Relaxed structures: Pnma LaInO3(001) on F-43m BAs(110)

1 cell of LaInO3(001) on 3 of BAs(110), with [100] along [1-1-2]; the film is strained by +0.7% and −1.4% in the plane and +0.4% along its normal. The learned potential PET-MAD placed the film on the substrate, for up to three pairs of terminations. DFT then relaxed up to 6 Å on each side of the interface, with the rest of the substrate held and the rest of the film rigid, and the same atoms of each slab alone.

The interface (42 As, 42 B, 14 In, 14 La and 42 O atoms), relaxed in r2SCAN+rVV10:
154
Lattice="3.3803 4.7805 0 -6.7606 4.7805 0 0 0 56" pbc="T T F"
As -0.003 1.116 6.677
As -3.384 5.897 6.677
As -0.003 5.897 6.677
B -1.693 2.119 7.204
B -5.073 6.899 7.204
B -1.693 6.899 7.204
As -5.071 3.611 8.518
As -1.69 3.611 8.518
As 1.69 3.611 8.518
B -3.381 4.776 8.503
B -0.001 4.776 8.503
B -3.381 9.556 8.503
As 0.003 1.188 10.204
B -1.688 2.383 10.221
As -3.378 5.969 10.204
As 0.003 5.969 10.204
B -5.068 7.164 10.221
B -1.688 7.164 10.221
B 0 0 11.897
As -5.07 3.585 11.897
As -1.69 3.585 11.897
As 1.69 3.585 11.897
B -3.38 4.78 11.897
B 0 4.78 11.897
As 0 1.195 13.587
B -1.69 2.39 13.587
B 1.69 2.39 13.587
As -3.38 5.976 13.587
As 0 5.976 13.587
B -1.69 7.171 13.587
B 0 0 15.277
As -5.07 3.585 15.277
As -1.69 3.585 15.277
As 1.69 3.585 15.277
B -3.38 4.78 15.277
B 0 4.78 15.277
As 0 1.195 16.967
B -1.69 2.39 16.967
B 1.69 2.39 16.967
As -3.38 5.976 16.967
As 0 5.976 16.967
B -1.69 7.171 16.967
B 0 0 18.657
As -5.07 3.585 18.657
As -1.69 3.585 18.657
As 1.69 3.585 18.657
B -3.38 4.78 18.657
B 0 4.78 18.657
As 0 1.195 20.347
B -1.69 2.39 20.347
B 1.69 2.39 20.347
As -3.38 5.976 20.347
As 0 5.976 20.347
B -1.69 7.171 20.347
B 0 0 22.038
As -5.07 3.585 22.038
As -1.69 3.585 22.038
As 1.69 3.585 22.038
B -3.38 4.78 22.038
B 0 4.78 22.038
As 0 1.195 23.728
B -1.69 2.39 23.728
B 1.69 2.39 23.728
As -3.38 5.976 23.728
As 0 5.976 23.728
B -1.69 7.171 23.728
As -5.061 3.6 25.406
As -1.692 3.592 25.382
As 1.684 3.598 25.421
B -3.372 4.794 25.424
B -0.011 4.788 25.44
B -3.375 9.55 25.4
B -1.685 2.373 27.01
As -0.005 1.195 27.051
As -3.367 6.004 27.12
As -0.004 5.995 27.147
B -5.077 7.143 27.09
B -1.681 7.201 27.096
As -1.687 3.511 28.65
B -0.088 0.094 28.804
As 1.652 3.576 28.766
As -5.058 3.659 28.768
B -3.256 4.805 28.826
B -0.046 4.806 28.902
O -0.207 0.9 29.986
O -3.094 5.433 30.134
O -0.06 5.383 30.274
In -1.646 6.901 30.95
In 1.832 4.48 31.263
La -5.074 5.497 31.299
La -1.499 3.477 31.487
O -3.133 8.268 31.964
O -3.649 3.208 32.387
O -1.209 1.365 32.583
O -1.915 5.617 32.813
O 0.591 3.756 32.895
O -4.872 5.903 33.578
La 0.145 5.943 34.029
In -3.302 4.508 34.128
In 0.038 2.107 34.187
La -3.457 7.865 34.232
O -1.77 3.143 34.773
O -1.322 8.089 35.241
O -0.493 0.381 35.316
O 1.165 2.79 35.876
O -3.035 5.742 35.883
O -0.069 5.502 36.362
La -5.157 5.46 36.929
In 1.771 4.514 37.012
In -1.609 6.902 37.011
La -1.442 3.567 37.096
O -3.149 8.303 37.66
O -0.999 1.458 38.145
O -3.567 3.285 38.139
O 0.694 3.849 38.753
O -1.874 5.671 38.757
O -4.841 5.913 39.237
La 0.251 5.957 39.803
In 0.081 2.125 39.887
In -3.3 4.513 39.887
La -3.468 7.852 39.968
O -1.758 3.115 40.535
O -0.528 0.401 41.021
O -4.723 3.348 41.012
O 1.165 2.79 41.626
O -3.035 5.742 41.633
O -0.069 5.502 42.112
La -5.157 5.46 42.678
La -1.442 3.567 42.845
In 1.771 4.514 42.761
In -1.609 6.902 42.761
O -3.149 8.303 43.409
O -0.999 1.458 43.895
O -3.567 3.285 43.889
O 0.651 3.855 44.484
O -1.857 5.626 44.482
O -4.835 5.93 44.995
La 0.257 5.962 45.535
In 0.099 2.133 45.64
In -3.299 4.535 45.642
La -3.478 7.848 45.757
O -1.768 3.094 46.286
O 2.708 5.194 46.603
O -1.274 7.99 46.587
O 1.139 2.821 47.421
O -3.004 5.748 47.416
O -0.122 5.425 48.178
In -1.569 6.995 48.45
In 1.841 4.585 48.452
La -1.562 3.384 48.565
La -5.168 5.463 48.618
O -3.186 8.258 48.911
O -0.617 1.449 49.374
O -3.704 3.638 49.364

The strained slab of Pnma LaInO3(001) alone (14 In, 14 La and 42 O atoms), relaxed in r2SCAN+rVV10:
70
Lattice="3.3803 4.7805 0 -6.7606 4.7805 0 0 0 32" pbc="T T F"
O 0.771 2.856 6.52
O -2.903 5.452 6.522
O -0.037 5.61 6.929
La -1.446 3.616 7.284
La -5.04 5.707 7.306
In 1.692 4.509 7.435
In -1.651 6.872 7.436
O -3.089 8.463 7.685
O -0.985 1.497 8.462
O -3.597 3.342 8.463
O 0.855 3.912 9.287
O -1.934 5.884 9.289
O -4.83 6 9.598
In 0.074 2.187 10.24
In -3.302 4.571 10.237
La 0.259 6.027 10.153
La -3.467 7.932 10.345
O -1.755 3.179 10.865
O -0.495 0.471 11.393
O -4.73 3.458 11.389
O 1.169 2.863 11.987
O -3.031 5.815 11.994
O -0.065 5.575 12.473
La -5.153 5.533 13.04
In 1.775 4.587 13.122
In -1.606 6.975 13.122
La -1.438 3.639 13.207
O -3.145 8.376 13.771
O -3.563 3.358 14.25
O -0.995 1.531 14.256
O 0.698 3.922 14.864
O -1.87 5.744 14.867
O -4.837 5.986 15.347
La 0.255 6.029 15.914
In 0.085 2.198 15.997
In -3.296 4.586 15.998
La -3.464 7.925 16.079
O -1.754 3.188 16.646
O -0.524 0.474 17.132
O -4.719 3.421 17.123
O 1.169 2.863 17.736
O -3.031 5.815 17.743
O -0.065 5.575 18.222
La -5.153 5.533 18.789
In 1.775 4.587 18.872
In -1.606 6.975 18.871
La -1.438 3.639 18.956
O -3.145 8.376 19.52
O -0.995 1.531 20.005
O -3.563 3.358 19.999
O 0.655 3.928 20.595
O -1.853 5.699 20.593
O -4.831 6.003 21.106
La 0.261 6.035 21.646
In 0.103 2.206 21.75
In -3.295 4.608 21.753
La -3.475 7.921 21.867
O -1.764 3.167 22.397
O -0.669 0.487 22.714
O -1.27 8.063 22.698
O 1.143 2.893 23.532
O -3 5.821 23.527
O -0.119 5.498 24.288
In 1.845 4.658 24.563
In -1.565 7.068 24.56
La -1.558 3.457 24.676
La -5.165 5.536 24.728
O -3.182 8.331 25.022
O -0.614 1.522 25.484
O -3.701 3.711 25.474
